Relaxed structures: Fm-3m LaSe(100) on Pbcn W2C(101)

7 cells of LaSe(100) on 3 of W2C(101), with [013] along [1-1-1]; the film is strained by +3.4% and −4.8% in the plane and +0.4% along its normal. The learned potential PET-MAD placed the film on the substrate, for up to three pairs of terminations. DFT then relaxed up to 6 Å on each side of the interface, with the rest of the substrate held and the rest of the film rigid, and the same atoms of each slab alone.

The interface (42 C, 28 La, 28 Se and 84 W atoms), relaxed in r2SCAN+rVV10:
182
Lattice="6.063 7.0081 0 -12.126 7.0081 0 0 0 35.84" pbc="T T F"
C -9.973 8.512 6.575
C -3.91 8.512 6.575
C 2.153 8.513 6.575
W -2.263 2.775 6.723
W -8.326 9.783 6.723
W -2.263 9.783 6.723
W 0.66 2.984 6.803
C -5.354 5.002 6.797
C 0.709 5.002 6.797
W -5.403 9.992 6.803
W 0.66 9.992 6.803
C -5.354 12.01 6.797
W -11.27 6.998 7.234
W -5.207 6.998 7.234
W 0.856 6.998 7.234
W -8.492 7.194 7.35
W -2.429 7.194 7.35
W 3.634 7.194 7.35
W -3.751 4.924 8.22
W 2.312 4.924 8.22
W -3.751 11.932 8.22
W -6.813 4.869 8.36
W -0.75 4.869 8.36
W -6.813 11.877 8.36
C -2.292 3.426 8.615
C -6.799 6.933 8.595
C -0.736 6.933 8.595
C 5.327 6.933 8.595
C -8.355 10.434 8.615
C -2.292 10.434 8.615
W -0.71 2.012 8.849
W -6.773 9.02 8.849
W -0.71 9.02 8.849
W -9.878 8.975 8.896
W -3.815 8.975 8.896
W 2.248 8.975 8.896
W -11.366 6.766 10.089
W -8.348 6.793 10.05
W -5.303 6.766 10.089
W -2.285 6.793 10.05
W 0.76 6.766 10.089
W 3.778 6.793 10.05
C -3.768 5.332 10.316
C 2.295 5.332 10.316
C -3.768 12.34 10.316
C 0.743 1.848 10.38
C -5.32 8.856 10.38
C 0.743 8.856 10.38
W -5.317 3.945 10.605
W 0.746 3.945 10.605
W -5.317 10.954 10.605
W -2.278 3.887 10.653
W -8.341 10.895 10.653
W -2.277 10.895 10.653
W -0.745 1.69 11.84
W -9.839 8.741 11.792
W -6.808 8.698 11.84
W -3.776 8.741 11.792
W -0.745 8.698 11.84
W 2.287 8.741 11.792
C -0.734 3.775 12.099
C -8.36 7.279 12.099
C -2.297 7.279 12.099
C 3.766 7.279 12.099
C -6.797 10.784 12.099
C -0.734 10.784 12.099
W -9.839 5.818 12.405
W -3.776 5.818 12.405
W 2.287 5.818 12.405
W -6.808 5.861 12.358
W -0.745 5.861 12.358
W -6.808 12.869 12.358
W -8.366 10.67 13.524
W -2.299 10.651 13.528
W -5.322 3.592 13.577
W 0.751 3.592 13.58
W -2.273 3.653 13.561
W -5.333 10.617 13.576
C -5.337 5.682 13.824
C 0.76 5.688 13.824
C -5.301 12.71 13.845
C -3.758 2.203 13.904
C -9.833 9.215 13.911
C -3.791 9.205 13.869
W 0.755 7.776 14.044
W -2.297 7.745 14.133
W -11.367 7.79 14.127
W -5.324 7.775 14.07
W -8.372 7.732 14.158
W 3.808 7.752 14.166
W -3.771 5.565 15.224
W -6.851 5.518 15.295
W -0.655 5.527 15.344
W 2.295 5.544 15.285
W -6.758 12.566 15.349
W -3.774 12.623 15.357
C -0.661 0.624 15.636
C -2.222 4.135 15.601
C -6.863 7.604 15.556
C -0.736 7.602 15.55
C -8.329 11.133 15.569
C -2.306 11.121 15.57
W -6.794 9.689 15.77
W -0.74 9.662 15.808
W -0.68 2.705 15.941
W -3.79 9.67 15.947
W -3.668 2.639 15.993
W -9.735 9.601 16.005
W -2.462 7.487 16.8
W 3.702 7.499 16.836
W -5.287 7.519 16.886
W 0.853 7.529 16.894
W -8.365 7.336 17.008
W -11.252 7.553 17.076
W -5.286 4.534 17.217
C -5.45 9.479 17.376
C 0.697 9.508 17.377
C 0.757 2.569 17.508
W 0.778 4.641 17.474
W 3.909 4.743 17.493
W -2.336 4.972 17.473
C -9.866 5.931 17.536
C 2.302 6.1 17.496
W -5.367 11.5 17.452
C -3.983 6.157 17.576
W -2.298 11.498 17.565
La -9.544 9.608 19.522
La -0.576 7.851 19.585
La -1.459 3.245 19.672
La -4.712 8.898 19.698
Se -6.798 11.259 19.77
La 3.413 6.655 19.933
Se -7.499 7.423 19.93
La -5.645 4.967 20.029
Se -2.125 10.427 20.05
La -4 12.761 20.084
Se 0.859 5.06 20.2
Se -2.865 6.053 20.25
Se 0.144 0.93 20.311
Se 1.921 9.25 20.379
Se -4.88 8.689 22.985
Se -9.262 9.682 22.98
Se -1.45 3.638 23.069
Se -5.746 4.704 23.129
Se 3.726 6.647 23.1
La -7.507 7.208 23.069
Se -0.566 7.695 23.058
La -2.28 10.217 23.115
La -6.649 11.169 23.058
La 0.282 1.144 23.227
La 1.112 5.153 23.173
La -3.124 6.184 23.182
La 2.015 9.178 23.239
Se -4.039 12.677 23.153
Se 0.289 1.168 26.157
La -1.444 3.671 26.194
La -5.774 4.672 26.194
Se 1.155 5.172 26.157
Se -3.176 6.173 26.157
La 3.753 6.674 26.194
Se -7.506 7.175 26.157
La -0.578 7.675 26.194
La -4.908 8.676 26.194
Se 2.021 9.177 26.157
La -9.239 9.678 26.194
Se -2.31 10.178 26.157
Se -6.64 11.179 26.157
La -4.042 12.681 26.194
La 0.288 1.17 29.063
La 1.154 5.175 29.063
La -3.177 6.176 29.063
La -7.507 7.177 29.063
La 2.02 9.18 29.063
La -2.311 10.181 29.063
La -6.641 11.182 29.063
Se -1.445 3.673 29.357
Se -5.775 4.674 29.357
Se 3.752 6.677 29.357
Se -0.579 7.678 29.357
Se -4.909 8.679 29.357
Se -9.24 9.68 29.357
Se -4.043 12.684 29.357

The strained slab of Fm-3m LaSe(100) alone (28 La and 28 Se atoms), relaxed in r2SCAN+rVV10:
56
Lattice="6.063 7.0081 0 -12.126 7.0081 0 0 0 22.4" pbc="T T F"
Se 0.392 1.13 6.489
Se 1.259 5.134 6.489
Se -3.072 6.135 6.489
Se -7.403 7.136 6.489
Se 2.125 9.139 6.489
Se -2.206 10.14 6.489
Se -6.537 11.141 6.489
La -1.34 3.633 6.796
La -5.671 4.633 6.796
La 3.857 6.636 6.795
La -0.474 7.637 6.796
La -4.804 8.638 6.795
La -9.135 9.639 6.796
La -3.938 12.643 6.796
La 0.394 1.127 9.634
La 1.259 5.133 9.634
La -3.071 6.133 9.634
La -7.402 7.135 9.634
La 2.125 9.137 9.634
La -2.205 10.138 9.634
La -6.536 11.139 9.634
Se -1.339 3.63 9.72
Se -5.67 4.632 9.72
Se 3.858 6.634 9.72
Se -0.473 7.635 9.72
Se -4.803 8.636 9.72
Se -9.134 9.638 9.72
Se -3.937 12.641 9.72
Se 0.395 1.126 12.691
La -1.337 3.629 12.729
La -5.668 4.63 12.729
Se 1.261 5.13 12.691
Se -3.07 6.132 12.691
La 3.86 6.632 12.729
Se -7.4 7.133 12.691
La -0.471 7.633 12.729
La -4.802 8.634 12.729
Se 2.127 9.135 12.691
La -9.133 9.636 12.729
Se -2.203 10.136 12.691
Se -6.534 11.137 12.691
La -3.936 12.639 12.729
La 0.394 1.128 15.597
La 1.26 5.133 15.597
La -3.07 6.134 15.597
La -7.401 7.135 15.597
La 2.127 9.138 15.597
La -2.204 10.139 15.597
La -6.535 11.14 15.597
Se -1.338 3.631 15.891
Se -5.669 4.633 15.891
Se 3.859 6.635 15.891
Se -0.472 7.636 15.891
Se -4.803 8.637 15.891
Se -9.134 9.638 15.891
Se -3.937 12.642 15.891

The interface (42 C, 28 La, 28 Se and 84 W atoms), relaxed in r2SCAN+rVV10:
182
Lattice="6.063 7.0081 0 -12.126 7.0081 0 0 0 38.4" pbc="T T F"
W -3.498 5.11 7.537
W 2.565 5.11 7.537
W -3.498 12.118 7.537
W -2.323 2.931 8.341
C -9.894 8.544 8.329
C -3.831 8.544 8.329
C 2.232 8.544 8.329
W -8.386 9.939 8.341
W -2.323 9.939 8.341
W 0.682 2.938 8.44
C -5.34 5.04 8.374
C 0.724 5.04 8.374
W -5.381 9.946 8.44
W 0.682 9.946 8.44
C -5.34 12.048 8.374
W -11.252 7.06 8.935
W -8.504 7.09 8.919
W -5.189 7.06 8.935
W -2.441 7.09 8.919
W 0.874 7.06 8.935
W 3.622 7.09 8.919
W -6.738 4.824 9.964
W -3.773 4.843 10.028
W -0.675 4.824 9.964
W 2.29 4.843 10.028
W -6.738 11.832 9.964
W -3.773 11.852 10.028
C -6.834 6.902 10.239
C -0.771 6.902 10.239
C 5.292 6.902 10.239
C -2.245 3.395 10.307
C -8.308 10.403 10.307
C -2.245 10.403 10.307
W -0.689 1.988 10.519
W -6.752 8.996 10.519
W -0.689 8.996 10.519
W -9.843 8.96 10.609
W -3.78 8.96 10.609
W 2.283 8.96 10.609
W -8.347 6.801 11.722
W -2.284 6.801 11.722
W 3.779 6.801 11.722
W -11.386 6.759 11.756
W -5.323 6.759 11.756
W 0.74 6.759 11.756
C 0.743 1.841 12.057
C -3.765 5.354 12.073
C 2.298 5.354 12.073
C -5.32 8.849 12.057
C 0.743 8.849 12.057
C -3.765 12.362 12.073
W -5.317 3.939 12.303
W -2.27 3.882 12.347
W 0.746 3.939 12.303
W -8.333 10.89 12.347
W -5.317 10.947 12.303
W -2.27 10.89 12.347
W -0.745 1.69 13.532
W -9.839 8.741 13.485
W -6.808 8.698 13.532
W -3.776 8.741 13.485
W -0.745 8.698 13.532
W 2.287 8.741 13.485
C -0.734 3.775 13.791
C -8.36 7.279 13.791
C -2.297 7.279 13.791
C 3.766 7.279 13.791
C -6.797 10.784 13.791
C -0.734 10.784 13.791
W -6.804 5.863 14.046
W -0.733 5.863 14.035
W -6.79 12.872 14.046
W -9.836 5.814 14.115
W -3.773 5.82 14.105
W 2.301 5.826 14.1
W -2.297 3.665 15.232
W -8.382 10.675 15.222
W -2.335 10.665 15.233
W -5.361 3.613 15.289
W 0.733 3.619 15.29
W -5.354 10.612 15.302
C -3.78 2.209 15.537
C 0.753 5.701 15.543
C -5.329 5.686 15.559
C -9.838 9.215 15.554
C -3.807 9.201 15.579
C -5.319 12.69 15.583
W -11.358 7.772 15.773
W -5.34 7.771 15.791
W -2.279 7.761 15.832
W 0.735 7.792 15.755
W 3.832 7.779 15.834
W -8.355 7.729 15.85
W -6.863 5.503 17.013
W -0.718 5.525 17.038
W 2.371 5.531 16.972
W -3.727 5.561 17.017
W -6.792 12.53 17.074
W -3.758 12.566 17.091
C -0.658 0.634 17.284
C -2.24 4.123 17.347
C -6.882 7.58 17.323
C -0.796 7.595 17.271
C -8.31 11.125 17.365
C -2.305 11.12 17.383
W -0.657 2.742 17.459
W -6.817 9.692 17.468
W -0.799 9.679 17.485
W -3.725 2.66 17.575
W -9.763 9.641 17.609
W -3.746 9.643 17.635
W 3.669 7.574 18.439
W 0.817 7.556 18.526
W -2.489 7.447 18.558
W -5.32 7.526 18.64
W -8.556 7.473 18.683
W -11.434 7.701 18.842
W -5.268 4.551 18.899
W 0.912 4.766 19.03
C 0.667 9.538 19.027
C -5.447 9.559 19.046
C 0.734 2.74 19.068
C 2.388 6.18 19.117
W -5.372 11.613 19.076
C -3.89 6.044 19.208
C -9.958 6.064 19.172
La -2.067 4.38 20.07
La -9.363 9.991 20.988
Se -7.37 7.752 21.244
La -0.313 8.393 21.241
La 3.682 6.964 21.365
La -4.53 9.232 21.365
Se 0.298 1.35 21.634
La -9.873 6.106 21.607
Se -6.514 11.565 21.563
Se 0.923 5.365 21.744
La -5.488 5.478 21.677
Se -1.951 10.795 21.821
Se -3.734 2.679 21.922
Se -2.77 6.797 21.9
Se -9.053 10.091 24.53
Se 3.935 7.078 24.628
La -7.301 7.628 24.638
Se -0.325 8.123 24.635
Se -4.689 9.122 24.614
La 0.458 1.59 24.663
Se -1.238 4.095 24.736
Se -5.533 5.123 24.742
La 1.326 5.561 24.677
Se -9.902 6.104 24.715
La -6.448 11.592 24.679
La -3.802 2.613 24.783
La -2.906 6.631 24.792
La -2.072 10.625 24.766
Se 0.495 1.597 27.735
Se -3.836 2.598 27.735
Se 1.361 5.602 27.735
Se -2.97 6.603 27.735
Se -7.301 7.604 27.735
Se -2.104 10.607 27.735
Se -6.434 11.608 27.735
La -1.238 4.1 27.773
La -5.568 5.101 27.773
La -9.899 6.102 27.773
La 3.959 7.103 27.773
La -0.371 8.104 27.773
La -4.702 9.106 27.773
La -9.033 10.107 27.773
La 0.494 1.6 30.641
La -3.837 2.601 30.641
La 1.36 5.604 30.641
La -2.971 6.605 30.641
La -7.301 7.607 30.641
La -2.104 10.61 30.641
La -6.435 11.611 30.641
Se -1.239 4.103 30.935
Se -5.569 5.104 30.935
Se -9.9 6.105 30.935
Se 3.958 7.106 30.935
Se -0.373 8.107 30.935
Se -4.703 9.108 30.935
Se -9.034 10.11 30.935

The interface (42 C, 28 La, 28 Se and 84 W atoms), relaxed in r2SCAN+rVV10:
182
Lattice="6.063 7.0081 0 -12.126 7.0081 0 0 0 38.4" pbc="T T F"
C -9.976 8.399 7.659
C -3.913 8.399 7.659
C 2.151 8.399 7.659
C -5.39 4.933 7.81
C 0.673 4.933 7.81
C -5.39 11.941 7.81
W 0.808 2.894 7.873
W -5.255 9.902 7.873
W 0.808 9.902 7.873
W -11.368 6.919 8.211
W -5.305 6.919 8.211
W 0.758 6.919 8.211
W -8.529 7.179 8.366
W -2.466 7.179 8.366
W 3.597 7.179 8.366
W -3.732 4.923 9.269
W 2.331 4.923 9.269
W -3.732 11.931 9.269
W -6.819 4.829 9.398
W -0.755 4.829 9.398
W -6.819 11.837 9.398
C -2.271 3.446 9.468
C -8.334 10.454 9.468
C -2.271 10.454 9.468
C -6.81 6.939 9.599
C -0.747 6.939 9.599
C 5.316 6.939 9.599
W -0.745 2.058 9.781
W -9.818 9.045 9.813
W -3.755 9.045 9.813
W 2.308 9.045 9.813
W -6.808 9.066 9.781
W -0.745 9.066 9.781
W -8.329 6.783 11.029
W -2.266 6.783 11.029
W 3.797 6.783 11.029
W -11.357 6.781 11.077
W -5.294 6.781 11.077
W 0.769 6.781 11.077
C 0.747 1.851 11.308
C -3.774 5.332 11.318
C 2.289 5.332 11.318
C -5.316 8.859 11.308
C 0.747 8.859 11.308
C -3.774 12.34 11.318
W -5.33 3.931 11.582
W -2.288 3.883 11.649
W 0.733 3.931 11.582
W -8.351 10.891 11.649
W -5.33 10.939 11.582
W -2.288 10.891 11.649
W -0.745 1.69 12.815
W -9.839 8.741 12.767
W -6.808 8.698 12.815
W -3.776 8.741 12.767
W -0.745 8.698 12.815
W 2.287 8.741 12.767
C -0.734 3.775 13.074
C -8.36 7.279 13.074
C -2.297 7.279 13.074
C 3.766 7.279 13.074
C -6.797 10.784 13.074
C -0.734 10.784 13.074
W -6.808 5.861 13.333
W -0.745 5.861 13.333
W -6.808 12.869 13.333
W -9.839 5.818 13.38
W -3.776 5.818 13.38
W 2.287 5.818 13.38
W -2.254 3.637 14.533
W -8.338 10.634 14.523
W -2.269 10.627 14.499
W -5.316 3.602 14.554
W 0.725 3.599 14.574
W -5.334 10.615 14.57
C -3.759 2.172 14.779
C -5.31 5.694 14.831
C 0.743 5.686 14.825
C -9.84 9.184 14.805
C -3.774 9.186 14.791
C -5.325 12.699 14.822
W -8.337 7.744 15.133
W 3.797 7.734 15.145
W -11.395 7.769 15.1
W -5.325 7.779 15.078
W -2.258 7.762 15.137
W 0.736 7.772 15.078
W -0.738 5.546 16.32
W -6.753 5.574 16.32
W -3.776 5.586 16.311
W 2.305 5.556 16.27
W -6.778 12.509 16.349
W -3.771 12.602 16.262
C -2.246 11.155 16.493
C -0.767 0.588 16.61
C -2.263 4.149 16.609
C -6.814 7.632 16.606
C -0.769 7.632 16.602
C -8.313 11.1 16.579
W -3.805 2.728 16.777
W 2.278 2.665 16.848
W -3.752 9.646 16.836
W -0.754 2.672 16.903
W -6.737 9.711 16.889
W -0.678 9.72 16.895
W -5.189 7.486 17.93
W -2.398 7.487 17.945
W 0.878 7.483 17.85
W -11.311 7.435 17.956
W 3.717 7.423 18.018
W -8.466 7.498 17.978
W 0.694 4.574 18.316
C 0.734 2.486 18.436
W -5.333 4.586 18.403
C -5.224 9.566 18.431
W -5.308 11.653 18.406
W -2.24 11.671 18.447
C 2.225 5.993 18.501
C 0.779 9.5 18.485
W 3.638 4.5 18.634
W -2.329 4.577 18.609
C -9.843 6.05 18.577
C -3.819 6.052 18.643
W -3.416 2.248 19.396
W -9.708 9.312 19.537
W -3.341 9.657 19.462
La -6.817 8.999 20.405
La -0.476 2.717 20.755
La 0.81 6.616 20.918
La -6.747 13.067 21.047
La -3.382 7.367 21.185
Se 3.106 4.146 21.318
La -8.633 5.404 21.339
La -4.574 3.793 21.582
Se -1.122 9.281 21.568
Se -10.351 7.844 21.689
Se -4.696 10.456 21.722
Se -1.705 5.142 21.787
Se 3.181 8.238 21.762
Se -6.028 6.459 21.888
Se 0.863 6.817 24.53
Se -6.892 12.864 24.465
Se 0.013 2.86 24.556
Se -4.362 3.824 24.642
La 2.647 4.332 24.568
La -10.375 7.406 24.646
Se -3.459 7.822 24.572
Se -7.754 8.873 24.612
La -0.914 9.323 24.599
Se -2.576 11.884 24.587
La -1.726 5.311 24.713
La 3.474 8.339 24.69
La -5.16 10.365 24.661
La -6.054 6.364 24.763
La 0.018 2.844 27.702
La -4.313 3.845 27.702
Se 2.616 4.346 27.665
Se -1.714 5.347 27.665
Se -6.045 6.348 27.665
La 0.884 6.849 27.702
Se -10.376 7.349 27.665
La -3.447 7.85 27.702
Se 3.482 8.351 27.665
La -7.778 8.851 27.702
Se -0.848 9.352 27.665
Se -5.179 10.353 27.665
La -2.581 11.855 27.702
La -6.912 12.856 27.702
La 2.615 4.349 30.57
La -1.715 5.35 30.57
La -6.046 6.351 30.57
La -10.377 7.352 30.57
La 3.482 8.353 30.57
La -0.849 9.355 30.57
La -5.18 10.356 30.57
Se 0.017 2.847 30.864
Se -4.314 3.848 30.864
Se 0.883 6.852 30.864
Se -3.448 7.853 30.864
Se -7.779 8.854 30.864
Se -2.582 11.858 30.864
Se -6.912 12.859 30.864
